Relaxed point defects in Sr5Sb2O2 (Ima2)

Each is one defect in a periodic cell, named by the atoms that it adds and removes. Nearby atoms may have rearranged, and its site needn't be the most stable one. Unless it was free, the lattice is the bulk crystal's, which may come from another functional.

Na in place of one Sr atom (NaO12Sb12Sr29, charge -1), loosely relaxed in r2SCAN+rVV10:
54
Lattice="0 7.1133 -7.0314 10.503 3.5566 -3.5157 0 -7.1133 -14.0628" pbc="T T T"
O 10.407 3.537 -21.941
Sr 5.313 0.939 -21.052
Sr 10.418 1.768 -20.215
O 5.28 0.514 -18.685
O 10.447 0.022 -18.479
Sb 8.174 3.581 -18.481
Sr 2.969 -0.148 -18.433
Sr 7.596 -0.215 -18.342
Sr 5.278 2.613 -17.553
Sr 0.059 1.797 -16.811
Sr 10.434 1.679 -16.685
O 5.268 -4.084 -15.171
O 5.241 3.019 -15.173
Sb 2.331 -0.053 -14.987
Sb 8.173 7.077 -14.974
Sr 7.595 -3.342 -14.908
Sb 8.147 -0.004 -14.949
Sr 2.958 3.738 -14.887
Sr 7.534 3.714 -14.871
Sr 2.954 -3.437 -14.824
Sr 5.241 0.917 -14.043
Na 0.056 -5.335 -13.16
Sr 0.059 1.738 -13.22
Sr 10.438 1.772 -13.184
Sr 10.443 8.884 -13.185
O 5.242 0.533 -11.664
Sb 2.353 -3.545 -11.451
Sb 2.339 3.574 -11.469
Sr 7.53 -0.187 -11.361
O 0.021 -0.004 -11.418
Sb 8.161 3.595 -11.437
Sr 2.966 -0.205 -11.334
Sr 7.537 6.954 -11.342
Sr 5.258 2.63 -10.524
Sr 0.076 1.783 -9.664
Sr 10.44 1.79 -9.671
Sr 10.444 9.026 -9.688
O 5.242 3.028 -8.15
Sb 8.197 7.09 -7.956
O 0.01 -3.556 -7.916
Sb 2.358 -0.021 -7.928
O 0.018 3.566 -7.908
Sb 2.37 7.097 -7.917
Sr 2.962 3.746 -7.812
Sr 7.528 3.747 -7.841
Sr 5.268 0.94 -6.994
Sr 0.083 1.797 -6.123
O 5.244 0.531 -4.626
O 0.019 -0.001 -4.381
Sb 8.139 3.546 -4.443
Sb 2.327 3.601 -4.41
Sr 2.968 -0.186 -4.311
Sr 5.227 2.639 -3.477
Sr 0.068 1.764 -2.516

Na in place of one Sr atom (NaO12Sb12Sr29, charge +1), loosely relaxed in r2SCAN+rVV10:
54
Lattice="0 7.1133 -7.0314 10.503 3.5566 -3.5157 0 -7.1133 -14.0628" pbc="T T T"
O 10.414 3.698 -22.079
Sr 5.201 1.521 -20.898
Sr 10.336 1.894 -20.339
O 5.143 0.629 -18.671
Sr 2.91 -0.192 -18.57
Sb 7.934 3.646 -18.599
Sr 7.408 -0.109 -18.508
Sr 5.025 2.415 -17.253
Sr 0.134 1.925 -16.812
Sr 10.436 1.873 -16.849
Sr 2.674 -3.365 -15.207
O 5.234 -3.497 -15.144
O 0.098 -3.433 -15.094
Sr 7.771 -3.319 -15.143
Sb 2.437 0.083 -15.131
Sb 8.035 0.184 -15.127
Sb 8.205 7.117 -15.087
O 10.473 3.634 -15.031
Sr 7.992 3.751 -14.907
Sr 5.183 -1.328 -13.687
Na 3.921 2.389 -13.672
Sr 0.069 -5.226 -13.33
Sr 0.109 1.942 -13.328
Sr 10.385 8.972 -13.284
O 5.365 0.894 -12.523
Sb 2.465 -3.433 -11.769
Sb 8.151 3.629 -11.552
Sr 7.682 0.053 -11.539
O 10.163 0.054 -11.547
O 10.21 7.215 -11.492
O 5.136 -0.098 -11.362
Sb 2.372 3.645 -11.37
Sr 7.548 7.02 -11.411
Sr 2.701 -0.029 -11.339
Sr 5.286 2.421 -10.523
Sr 10.42 8.975 -9.808
Sr 0.091 -1.764 -9.683
Sr 0.064 1.927 -9.681
O 5.327 3.041 -8.22
Sb 2.4 7.248 -8.063
Sb 2.31 0.13 -7.976
O 10.28 3.642 -8.005
Sr 7.579 3.829 -7.967
Sb 8.029 7.286 -8.001
Sr 3.155 3.866 -7.912
Sr 5.29 0.955 -7.078
Sr 10.485 5.424 -6.3
Sr 0.022 -1.698 -6.24
Sr 0.021 1.854 -6.244
O 5.275 0.7 -4.694
Sb 2.288 3.665 -4.557
Sb 8.156 3.71 -4.519
Sr 3.102 -0.145 -4.389
Sr 5.246 2.765 -3.498

Na in place of one Sr atom (NaO12Sb12Sr29, atomic moments summing to 0.2 μB), loosely relaxed in r2SCAN+rVV10:
54
Lattice="0 7.1133 -7.0314 10.503 3.5566 -3.5157 0 -7.1133 -14.0628" pbc="T T T"
Sr 5.323 0.789 -20.996
Sr 10.386 1.564 -20.02
O 5.272 0.46 -18.607
Sb 8.207 3.523 -18.438
Sr 3.073 -0.28 -18.292
O 9.755 -0.164 -18.283
Sr 7.395 -0.48 -18.147
Sr 5.285 2.58 -17.477
Sr 0.097 1.821 -16.586
Sr 10.42 1.633 -16.543
O 5.29 -4.225 -15.098
O 5.275 2.956 -15.102
O 0.732 -3.624 -14.863
Sb 2.317 -0.114 -14.914
Sb 8.191 6.996 -14.867
Sr 7.443 -3.38 -14.782
Sb 8.139 -0.098 -14.805
O 10.444 3.445 -14.847
Sr 2.967 3.653 -14.816
Sr 7.555 3.654 -14.76
Sr 3.11 -3.412 -14.672
Sr 5.2 0.884 -13.934
Na 0.162 -5.317 -13.168
Sr 0.067 1.65 -13.098
Sr 10.435 1.715 -13.062
Sr 10.462 8.747 -13.107
O 5.225 0.459 -11.554
Sb 2.337 3.442 -11.378
Sb 2.344 -3.615 -11.345
Sb 8.172 3.475 -11.304
Sr 2.978 -0.287 -11.248
Sr 7.463 -0.272 -11.231
Sr 7.45 6.806 -11.24
Sr 5.239 2.558 -10.415
Sr 10.449 8.773 -9.677
Sr 0.066 1.683 -9.555
Sr 10.463 1.686 -9.562
O 5.221 2.9 -8.038
Sb 2.338 -0.121 -7.854
Sb 8.226 6.965 -7.861
O 0.135 -3.636 -7.812
O 0.171 3.451 -7.801
Sb 2.368 6.959 -7.772
Sr 2.931 3.614 -7.708
Sr 7.441 3.64 -7.716
Sr 5.245 0.792 -6.916
Sr 0.112 1.656 -6.01
O 5.207 0.387 -4.548
Sb 8.152 3.37 -4.326
Sb 2.296 3.547 -4.311
Sr 2.919 -0.321 -4.193
O 0.239 -0.111 -4.245
Sr 5.189 2.478 -3.414
Sr 0.114 1.6 -2.441

One interstitial Na atom (NaO12Sb12Sr30, charge +1), loosely relaxed in r2SCAN+rVV10:
55
Lattice="0 7.1133 -7.0314 10.503 3.5566 -3.5157 0 -7.1133 -14.0628" pbc="T T T"
Sr 5.31 0.914 -20.957
O 5.303 0.375 -18.55
Sr 2.8 -0.065 -18.536
Sr 7.797 -0.076 -18.524
O 0.137 0.003 -18.477
O 10.413 -0.001 -18.48
Sb 8.222 3.542 -18.462
Sr 5.28 2.545 -17.491
Sr 0.059 -1.782 -16.72
Na 5.28 -1.142 -16.728
Sr 0.115 1.787 -16.695
O 5.312 -4.097 -15.155
O 5.272 3.114 -15.17
Sb 2.523 -0.074 -15.043
Sb 8.085 -0.038 -15
Sb 8.256 7.084 -14.96
Sr 2.943 3.776 -14.905
Sr 7.509 3.805 -14.873
Sr 3.03 -3.449 -14.832
Sr 7.588 -3.44 -14.833
Sr 5.255 1.148 -13.836
Sr 0.04 -5.338 -13.207
Sr 0.03 -1.774 -13.182
Sr 0.198 1.747 -13.199
Sr 10.469 1.752 -13.197
Sb 2.389 -3.589 -11.484
O 5.262 0.537 -11.525
Sb 8.204 3.531 -11.464
Sb 2.402 3.552 -11.482
O 0.258 -0.031 -11.434
Sr 7.53 6.825 -11.395
Sr 2.977 -0.232 -11.309
Sr 7.465 -0.24 -11.282
Sr 5.271 2.667 -10.46
Sr 0.167 1.77 -9.676
Sr 10.495 1.774 -9.678
Sr 0.008 5.317 -9.672
Sr 10.465 8.884 -9.704
O 5.273 3.015 -8.099
Sb 8.208 7.107 -7.976
O 0.254 -3.573 -7.928
Sb 2.367 -0.032 -7.937
O 0.214 3.552 -7.907
Sb 2.413 7.123 -7.945
Sr 2.983 3.74 -7.798
Sr 7.486 3.762 -7.778
Sr 5.284 0.863 -7.049
Sr 0.151 1.757 -6.156
O 5.289 0.406 -4.695
Sr 2.965 -0.247 -4.368
O 0.236 -0.016 -4.393
Sb 2.449 3.641 -4.385
Sb 8.158 3.595 -4.4
Sr 5.293 2.412 -3.451
Sr 0.158 1.765 -2.672

N in place of one O atom (NO11Sb12Sr30, charge +1, atomic moments summing to 1.1 μB), loosely relaxed in r2SCAN+rVV10:
54
Lattice="0 7.1133 -7.0314 10.503 3.5566 -3.5157 0 -7.1133 -14.0628" pbc="T T T"
N 10.466 3.556 -21.961
Sr 5.262 0.913 -21.084
Sr 10.429 1.713 -20.189
O 5.271 0.559 -18.703
Sb 8.193 3.597 -18.5
Sr 2.993 -0.193 -18.37
Sr 7.526 -0.172 -18.379
Sr 5.269 2.659 -17.578
Sr 0.07 1.849 -16.673
Sr 10.441 1.809 -16.686
O 5.236 -4.115 -15.198
O 5.248 3.004 -15.191
Sb 2.315 -0.024 -14.983
Sb 8.18 0.012 -14.968
Sb 8.174 7.083 -14.963
O 0.012 -3.56 -14.93
Sr 2.985 -3.386 -14.861
Sr 7.534 -3.367 -14.866
Sr 7.514 3.728 -14.851
Sr 2.99 3.751 -14.841
Sr 5.247 0.901 -14.06
Sr 0.07 -5.292 -13.195
Sr 0.065 1.786 -13.165
Sr 10.448 1.792 -13.17
Sr 10.447 8.86 -13.187
O 5.249 0.545 -11.682
Sb 2.342 -3.503 -11.451
Sb 2.331 3.587 -11.453
O 0.023 0.012 -11.414
Sb 8.173 3.579 -11.44
Sr 7.526 -0.154 -11.345
Sr 2.971 -0.15 -11.328
Sr 7.526 6.922 -11.348
Sr 5.237 2.644 -10.534
Sr 0.08 1.78 -9.66
Sr 10.45 1.788 -9.661
Sr 10.428 8.839 -9.682
O 5.261 3.009 -8.148
O 0.001 -3.535 -7.892
Sb 2.34 -0.037 -7.932
O 0.005 3.527 -7.904
Sb 8.173 7.049 -7.93
Sb 2.317 7.061 -7.899
Sr 2.985 3.702 -7.838
Sr 7.543 3.712 -7.836
Sr 5.247 0.905 -7.022
Sr 0.072 1.742 -6.151
O 5.257 0.54 -4.638
O 0.006 -0.015 -4.374
Sb 2.323 3.559 -4.418
Sb 8.192 3.573 -4.398
Sr 2.989 -0.188 -4.317
Sr 5.258 2.646 -3.508
Sr 0.069 1.762 -2.631

N in place of one O atom (NO11Sb12Sr30, charge +3), loosely relaxed in r2SCAN+rVV10:
54
Lattice="0 7.1133 -7.0314 10.503 3.5566 -3.5157 0 -7.1133 -14.0628" pbc="T T T"
Sr 10.434 5.463 -20.217
Sr 2.635 0.234 -18.839
Sr 7.204 -0.25 -18.389
O 0.147 0.115 -18.397
Sb 8.245 3.573 -18.38
N 4.866 0.274 -17.764
Sr 5.192 2.683 -17.464
Sr 10.341 -1.696 -16.681
Sr 0.004 -1.736 -16.639
Sb 4.351 -1.285 -16.596
Sr 10.376 1.752 -16.576
Sr 10.485 5.408 -16.588
O 5.188 -4.528 -15.432
O 5.071 3.015 -15.104
Sb 8.113 7.104 -14.961
O 0.361 -3.465 -14.863
Sr 2.958 -3.777 -14.759
Sr 7.204 -3.517 -14.754
Sb 8.05 0.046 -14.843
Sr 2.889 3.992 -14.794
Sr 7.278 3.761 -14.687
Sr 4.972 0.876 -14.085
Sr 10.421 8.909 -13.172
Sr 10.427 1.829 -13.107
O 5.111 0.566 -11.712
Sb 2.297 -3.454 -11.402
O 0.322 0.018 -11.404
Sb 2.313 3.592 -11.431
Sb 8.166 3.626 -11.368
Sr 7.679 6.999 -11.386
O 10.348 7.153 -11.363
Sr 7.302 -0.202 -11.346
Sr 2.888 -0.14 -11.081
Sr 5.216 2.64 -10.485
Sr 0.055 1.822 -9.614
Sr 10.409 1.831 -9.627
Sr 10.315 8.981 -9.63
Sr 5.259 7.389 -8.643
O 5.237 3.062 -8.06
Sb 2.201 7.052 -7.951
O 0.303 -3.546 -7.853
Sb 2.336 0.144 -7.803
Sr 2.953 3.748 -7.795
Sr 7.508 3.769 -7.803
Sb 8.258 7.133 -7.742
Sr 5.266 1.007 -6.836
Sr 0.025 1.84 -6.078
Sb 8.203 3.641 -4.465
Sr 2.82 -0.16 -4.359
O 0.196 0.055 -4.36
Sb 2.368 3.884 -4.343
O 5.254 0.541 -4.235
Sr 5.276 2.889 -3.733
Sr 0.091 1.848 -2.582

N in place of one O atom (NO11Sb12Sr30, atomic moments summing to 0.6 μB), relaxed in r2SCAN+rVV10:
54
Lattice="0 7.1133 -7.0314 10.503 3.5566 -3.5157 0 -7.1133 -14.0628" pbc="T T T"
N 10.329 3.56 -21.962
Sr 5.275 0.89 -21.088
Sr 10.369 1.716 -20.189
O 5.258 0.537 -18.713
Sr 2.994 -0.202 -18.388
Sr 7.561 -0.192 -18.37
O 10.206 -0.016 -18.445
Sb 8.16 3.642 -18.449
Sr 5.232 2.631 -17.584
Sr 0.077 1.828 -16.686
Sr 10.401 1.804 -16.694
O 5.284 -4.119 -15.188
O 5.201 3.019 -15.199
Sb 2.301 -0.077 -15.004
Sb 8.175 7.079 -14.968
Sr 7.563 -3.336 -14.86
Sb 8.142 0.05 -14.929
Sr 2.9 3.748 -14.893
Sr 3.081 -3.375 -14.849
Sr 7.42 3.753 -14.84
Sr 5.178 0.926 -14.058
Sr 0.04 -5.299 -13.199
Sr 0.089 1.775 -13.183
Sr 10.452 1.784 -13.186
Sr 10.46 8.868 -13.178
O 5.197 0.553 -11.679
Sb 2.333 -3.51 -11.502
Sb 2.323 3.604 -11.469
Sr 2.895 -0.18 -11.361
O 0.192 0.006 -11.419
Sb 8.168 3.573 -11.444
Sr 7.421 -0.172 -11.343
Sr 7.434 6.885 -11.345
Sr 5.21 2.65 -10.537
Sr 0.098 1.787 -9.666
Sr 10.455 1.787 -9.669
Sr 10.427 8.859 -9.673
O 5.212 3.01 -8.155
Sb 2.337 -0.034 -7.95
Sb 8.156 6.997 -7.98
O 0.209 -3.537 -7.909
O 0.21 3.544 -7.903
Sb 2.325 7.097 -7.907
Sr 2.906 3.737 -7.815
Sr 7.452 3.714 -7.833
Sr 5.23 0.912 -7.023
Sr 0.099 1.752 -6.149
O 5.217 0.525 -4.647
O 0.168 -0.02 -4.38
Sb 8.162 3.528 -4.441
Sb 2.314 3.578 -4.378
Sr 2.911 -0.166 -4.309
Sr 5.238 2.619 -3.499
Sr 0.05 1.759 -2.632

N in place of one O atom (NO11Sb12Sr30, charge +2, atomic moments summing to 0.5 μB), loosely relaxed in r2SCAN+rVV10:
54
Lattice="0 7.1133 -7.0314 10.503 3.5566 -3.5157 0 -7.1133 -14.0628" pbc="T T T"
Sr 5.334 1.047 -21.119
Sr 10.338 1.704 -20.23
Sr 10.479 5.375 -20.196
N 6.891 2.167 -19.426
Sr 2.499 -0.178 -18.404
Sr 7.817 -0.167 -18.441
O 0.076 -0.034 -18.417
O 10.262 -0.011 -18.438
Sb 8.145 3.547 -18.445
Sr 5.269 2.82 -17.445
Sr 10.463 -1.841 -16.702
Sr 10.466 1.735 -16.606
O 5.186 -4.092 -15.307
O 5.265 3.006 -15.11
Sb 2.226 -0.035 -14.956
Sb 8.099 -0.049 -14.991
Sr 2.964 -3.4 -14.927
O 10.35 3.507 -14.897
Sb 8.153 7.037 -14.898
Sr 3.023 3.722 -14.757
Sr 7.381 -3.419 -14.736
Sr 7.566 3.68 -14.703
Sr 5.198 0.868 -14.011
Sr 10.465 8.828 -13.158
Sr 10.372 1.747 -13.117
Sr 0.022 1.761 -13.096
O 5.23 0.518 -11.642
Sb 2.327 -3.632 -11.452
Sb 2.286 3.512 -11.465
O 10.196 -0.077 -11.382
Sr 3.003 -0.224 -11.286
Sr 7.557 -0.065 -11.296
Sb 8.149 3.566 -11.333
Sr 7.361 6.866 -11.345
Sr 5.186 2.636 -10.51
Sr 10.348 8.825 -9.692
Sr 0.07 1.752 -9.608
Sr 10.412 1.753 -9.611
O 5.162 2.945 -8.126
Sb 2.277 -0.147 -7.954
Sb 8.149 6.967 -7.981
O 0.236 3.525 -7.874
Sr 2.897 3.729 -7.769
Sr 7.37 3.686 -7.779
Sb 2.349 7.101 -7.824
Sr 5.171 0.812 -7.065
Sr 0.115 1.711 -6.127
O 5.172 0.536 -4.677
Sb 8.169 3.54 -4.431
Sb 2.251 3.633 -4.359
Sr 2.916 -0.235 -4.273
O 0.266 -0.06 -4.347
Sr 5.198 2.677 -3.62
Sr 0.098 1.7 -2.643

N in place of one O atom (NO23Sb24Sr60, charge -1), relaxed in r2SCAN+rVV10:
108
Lattice="10.503 3.5566 10.5471 -10.503 10.6699 3.5157 -10.503 -10.6699 3.5157" pbc="T T T"
O -5.14 -0.553 2.409
N -0.016 0.006 2.647
Sb -2.273 3.58 2.637
Sr -7.357 -6.922 2.733
Sr -7.39 0.188 2.732
Sr -2.75 0.171 2.722
Sr -7.465 7.32 2.715
Sr -5.139 -2.643 3.527
Sr -5.182 4.524 3.573
Sr -10.37 -8.911 4.407
Sr -10.516 -5.333 4.392
Sr -10.334 -1.789 4.395
Sr 0.011 -1.773 4.39
Sr -10.456 1.784 4.398
Sr 0.162 1.777 4.389
Sr -10.326 5.333 4.398
Sr -10.502 8.914 4.41
O -15.675 -4.057 5.933
O -5.155 -3.038 5.905
O -15.634 3.001 5.916
O -5.163 4.101 5.948
Sb -8.076 -7.056 6.097
Sb -12.728 -0.028 6.127
Sb -8.065 0.03 6.133
Sb -12.755 7.019 6.125
Sb -8.066 7.118 6.128
Sb -2.232 7.149 6.14
Sr -2.88 -3.761 6.223
Sr -7.434 -3.743 6.217
O -10.422 -3.55 6.161
Sr -13.387 -3.372 6.245
Sb -2.252 0.045 6.186
Sb 2.444 -0.036 6.151
Sr -7.439 3.387 6.249
Sr -2.896 3.375 6.239
O -10.399 3.544 6.167
O 0.167 3.593 6.19
Sr -13.353 3.698 6.235
Sr 3.039 3.734 6.22
Sr -7.528 10.495 6.217
Sr -15.662 0.886 7.05
Sr -5.157 -0.95 7.065
Sr 5.346 0.948 7.078
Sr -5.156 6.21 7.068
Sr -10.472 -5.349 7.912
Sr -10.332 -1.773 7.917
Sr 0.022 -1.769 7.906
Sr -10.469 1.765 7.924
Sr 0.178 1.775 7.905
Sr -10.334 5.35 7.918
Sr 0.044 5.353 7.918
O -5.178 -7.646 9.41
O -5.163 -0.519 9.439
O -15.684 0.519 9.419
O -5.16 6.581 9.447
O 5.338 0.513 9.451
Sb -8.052 -3.574 9.636
Sb -2.256 -3.584 9.614
Sb -2.229 3.549 9.645
Sb 2.447 3.586 9.648
Sb 8.23 3.554 9.581
Sb -2.244 10.626 9.642
Sr -2.913 -6.922 9.728
Sr 3.05 -0.186 9.747
O -10.383 -0.003 9.682
O 0.127 0.007 9.68
Sr -2.899 0.214 9.736
Sb -8.073 3.523 9.651
Sb -12.746 3.562 9.651
O -10.408 7.08 9.707
O 0.124 7.113 9.68
Sr -13.41 -0.185 9.763
Sr -7.438 0.177 9.752
Sr 3.092 6.924 9.754
Sr -7.446 7.297 9.76
Sr -2.879 7.289 9.761
Sr -5.146 -2.616 10.591
Sr -15.69 2.616 10.555
Sr 5.359 2.621 10.597
Sr -5.156 4.472 10.563
Sr 0.129 -5.327 11.438
Sr -10.324 -1.788 11.432
Sr -0.009 -1.782 11.424
Sr -10.477 1.779 11.441
Sr 0.178 1.79 11.428
Sr -10.337 5.319 11.442
Sr 0.05 5.324 11.431
Sr 0.185 8.897 11.426
O -5.157 4.097 12.938
O -5.149 -3.02 12.954
Sb -2.254 0.069 13.147
O -0.161 -3.536 13.164
Sb -8.053 0.031 13.153
Sb 2.427 -0.044 13.167
O -10.387 3.548 13.193
O 0.1 3.557 13.195
Sb -8.084 7.139 13.188
Sb -2.226 7.129 13.156
Sb 2.44 7.075 13.162
O 0.16 10.641 13.168
Sr -2.831 -3.751 13.265
Sr -7.444 3.383 13.269
Sr -2.876 3.391 13.26
Sr -2.898 10.464 13.272
Sr -5.145 -0.937 14.111
Sr -5.152 6.19 14.078
Sr -10.479 1.765 14.952
Sb -8.078 3.556 16.646

K in place of one Sr atom (KO12Sb12Sr29, charge -1), loosely relaxed in r2SCAN+rVV10:
54
Lattice="0 7.1133 -7.0314 10.503 3.5566 -3.5157 0 -7.1133 -14.0628" pbc="T T T"
O 10.489 3.555 -21.956
Sr 5.245 0.942 -21.037
Sr 10.428 1.77 -20.205
O 5.25 0.545 -18.669
O 10.427 -0.015 -18.458
Sb 8.18 3.559 -18.491
Sr 2.987 -0.17 -18.341
Sr 7.549 -0.142 -18.347
Sr 5.242 2.682 -17.539
Sr 0.099 1.791 -16.68
Sr 10.44 1.78 -16.697
O 5.253 -4.092 -15.179
O 5.533 2.882 -15.24
Sb 2.339 -0.082 -14.951
Sb 8.219 -0.074 -14.951
Sb 8.164 7.093 -14.959
Sr 2.982 -3.384 -14.864
O 10.433 3.557 -14.932
Sr 7.667 3.688 -14.879
Sr 7.538 -3.368 -14.848
K 3.148 3.833 -14.773
Sr 5.28 0.887 -14.093
Sr 0.062 -5.343 -13.173
Sr 0.106 1.792 -13.19
Sr 10.481 1.756 -13.159
Sr 10.413 8.882 -13.174
O 5.249 0.545 -11.687
Sb 2.332 -3.531 -11.511
Sr 7.604 -0.177 -11.369
O 10.19 -0.008 -11.411
Sb 2.306 3.601 -11.364
Sb 8.166 3.586 -11.422
O 10.324 7.125 -11.401
Sr 3.012 -0.19 -11.337
Sr 7.551 6.932 -11.35
Sr 5.24 2.628 -10.551
Sr 0.047 1.793 -9.653
Sr 10.458 1.783 -9.668
Sr 10.419 8.904 -9.658
O 5.263 3.015 -8.153
Sb 2.313 0.071 -7.922
O 10.44 3.562 -7.896
Sb 2.332 7.083 -7.924
Sb 8.152 7.093 -7.927
Sr 3.007 3.728 -7.84
Sr 7.538 3.737 -7.845
Sr 5.245 0.911 -7.018
Sr 0.042 1.778 -6.147
O 5.241 0.536 -4.639
Sb 2.325 3.588 -4.421
Sb 8.151 3.589 -4.409
Sr 2.973 -0.195 -4.326
Sr 5.243 2.627 -3.492
Sr 0.043 1.784 -2.629

K in place of one Sr atom (KO12Sb12Sr29, atomic moments summing to 0.4 μB), loosely relaxed in r2SCAN+rVV10:
54
Lattice="0 7.1133 -7.0314 10.503 3.5566 -3.5157 0 -7.1133 -14.0628" pbc="T T T"
O 10.459 3.564 -21.973
K 5.265 0.957 -21.031
Sr 10.438 1.79 -20.203
O 10.479 0.003 -18.458
Sb 8.165 3.6 -18.467
Sr 3.025 -0.174 -18.361
Sr 7.501 -0.154 -18.351
O 5.255 0.477 -18.387
Sr 5.26 2.658 -17.563
Sr 0.07 1.779 -16.702
Sr 10.439 1.787 -16.702
O 5.26 -3.861 -15.335
O 5.245 2.988 -15.167
Sb 8.17 7.085 -14.978
Sr 3.03 -3.38 -14.851
Sb 2.315 -0.028 -14.949
Sb 8.209 -0.018 -14.946
Sr 7.518 3.708 -14.851
Sr 7.497 -3.374 -14.842
Sr 2.973 3.712 -14.845
Sr 5.257 0.837 -14.135
Sr 0.069 -5.321 -13.173
Sr 0.058 1.768 -13.187
Sr 10.461 1.766 -13.188
Sr 10.451 8.875 -13.217
O 5.25 0.534 -11.735
Sb 2.338 -3.528 -11.45
Sb 2.331 3.59 -11.464
Sr 2.974 -0.179 -11.378
Sr 7.529 -0.173 -11.384
O 0.013 0.004 -11.416
Sb 8.178 3.586 -11.448
Sr 7.517 6.941 -11.365
Sr 5.245 2.627 -10.576
Sr 0.084 1.782 -9.677
Sr 10.453 1.788 -9.68
Sr 10.462 8.913 -9.675
O 5.247 3.03 -8.186
Sb 2.358 -0.04 -7.951
Sb 8.23 7.096 -7.968
O 0.012 -3.556 -7.905
O 0.033 3.56 -7.925
Sr 2.961 3.732 -7.865
Sr 7.537 3.731 -7.884
Sb 2.29 7.097 -7.925
Sr 5.252 0.938 -7.029
Sr 0.092 1.76 -6.184
O 5.25 0.556 -4.653
Sb 8.206 3.567 -4.455
O 0.014 0.003 -4.408
Sb 2.304 3.578 -4.441
Sr 2.979 -0.169 -4.324
Sr 5.25 2.707 -3.548
Sr 0.066 1.796 -2.642

K in place of one Sr atom (KO12Sb12Sr29, charge +1), loosely relaxed in r2SCAN+rVV10:
54
Lattice="0 7.1133 -7.0314 10.503 3.5566 -3.5157 0 -7.1133 -14.0628" pbc="T T T"
O 10.395 3.662 -22.064
Sr 5.226 1.494 -20.868
Sr 10.37 1.87 -20.314
O 5.212 0.525 -18.66
Sb 7.971 3.588 -18.563
Sr 2.95 -0.223 -18.54
Sr 7.504 -0.162 -18.521
Sr 5.168 2.178 -17.121
Sr 10.476 1.847 -16.82
Sr 0.11 1.874 -16.785
Sr 2.709 -3.385 -15.161
O 0.114 -3.468 -15.06
O 5.247 -3.535 -15.119
Sr 7.787 -3.355 -15.118
Sb 2.483 0.081 -15.082
Sb 8.038 0.145 -15.085
O 10.451 3.619 -15.017
Sb 8.198 7.082 -15.048
Sr 7.993 3.721 -14.914
K 3.026 3.813 -14.769
Sr 5.234 -1.387 -13.63
Sr 0.102 -5.245 -13.285
Sr 0.112 1.891 -13.286
Sr 10.38 8.971 -13.264
O 5.36 0.703 -12.282
Sb 2.526 -3.469 -11.622
O 10.287 0.044 -11.51
Sb 8.179 3.64 -11.545
Sr 7.561 7.029 -11.455
O 10.228 7.209 -11.48
Sr 2.853 0.041 -11.393
Sr 7.684 -0.004 -11.434
Sb 2.316 3.69 -11.389
O 5.212 -0.396 -11.217
Sr 5.279 2.592 -10.706
Sr 10.44 8.958 -9.794
Sr 0.061 -1.759 -9.7
Sr 0.07 1.921 -9.67
Sr 10.431 1.882 -9.712
Sr 10.495 5.416 -9.744
O 5.309 3.026 -8.341
Sb 2.298 0.106 -7.952
O 10.224 3.65 -7.987
Sr 7.551 3.832 -7.975
Sb 2.42 7.236 -8.03
Sb 8.036 7.271 -7.999
Sr 3.15 3.866 -7.939
Sr 5.306 0.969 -7.139
Sr 10.496 5.399 -6.275
O 5.282 0.708 -4.736
Sb 2.302 3.622 -4.548
Sb 8.166 3.684 -4.499
Sr 3.104 -0.113 -4.395
Sr 5.269 2.744 -3.483

Cu in place of one Sr atom (CuO12Sb12Sr29, charge -1), loosely relaxed in r2SCAN+rVV10:
54
Lattice="0 7.1133 -7.0314 10.503 3.5566 -3.5157 0 -7.1133 -14.0628" pbc="T T T"
O 10.159 3.556 -21.967
Sr 5.299 0.935 -21.05
Sr 10.33 1.744 -20.212
O 5.233 0.601 -18.675
O 10.154 -0.053 -18.478
Sb 8.084 3.559 -18.464
Sr 3.046 -0.189 -18.359
Sr 7.522 -0.158 -18.343
Sr 5.107 2.721 -17.466
Sr 10.444 -1.801 -16.707
Sr 0.054 1.768 -16.679
Sr 10.371 1.757 -16.717
O 5.289 -4.134 -15.226
O 5.27 3.491 -15.17
Sb 2.313 -0.14 -15.011
Cu 4.053 4.904 -15.049
Sr 3.066 -3.387 -14.883
Sr 7.535 -3.295 -14.857
Sb 7.927 0.103 -14.948
Sr 7.615 3.797 -14.886
Sb 8.253 7.095 -14.896
Sr 4.88 1.482 -13.883
Sr 10.455 1.666 -13.187
Sr 0.152 1.756 -13.234
O 5.174 0.59 -11.661
Sb 2.23 -3.634 -11.608
Sr 2.982 -0.319 -11.358
Sr 7.51 -0.186 -11.435
O 10.058 -0.07 -11.447
O 0.054 -0.033 -11.428
Sb 2.398 3.481 -11.445
Sb 8.212 3.549 -11.405
Sr 7.453 6.832 -11.336
Sr 5.263 2.592 -10.421
Sr 0.175 1.704 -9.653
Sr 0.037 5.255 -9.649
Sr 10.413 8.858 -9.642
Sb 2.422 -0.259 -7.954
O 5.246 2.939 -8.049
Sb 8.163 6.964 -7.985
O 0.311 3.48 -7.863
Sb 2.341 7.094 -7.86
Sr 7.502 3.641 -7.795
Sr 2.949 3.727 -7.754
Sr 5.263 0.793 -7.005
Sr 0.044 -1.909 -6.192
Sr 0.15 1.676 -6.136
O 5.223 0.462 -4.626
O 0.257 -0.085 -4.382
Sb 8.158 3.483 -4.449
Sb 2.313 3.588 -4.355
Sr 2.943 -0.31 -4.294
Sr 5.234 2.579 -3.527
Sr 0.058 1.73 -2.626
